Relaxed structures from a DFT study of gaseous BiI2; name: bismuth diiodide

They can include metastable forms and fragments. An ion may have rearranged or come apart. Learned potentials proposed many of the starting structures.

The neutral form of BiI2 (1 Bi and 2 I atoms, doublet), relaxed in ωB97X-D3(BJ):
3
pbc="F F F"
Bi -0.49 0.671 -0.84
I -1.266 0.195 1.727
I 1.756 -0.867 -0.887

The cation of BiI2 (1 Bi and 2 I atoms, charge +1, singlet), relaxed in ωB97X-D3(BJ):
3
pbc="F F F"
Bi -0.469 0.633 -0.805
I -1.254 0.206 1.679
I 1.723 -0.838 -0.874

The anion of BiI2 (1 Bi and 2 I atoms, charge -1, triplet), relaxed in ωB97X-D3(BJ):
3
pbc="F F F"
Bi 0.001 -0.001 0
I -2.208 0.766 1.861
I 2.207 -0.765 -1.861
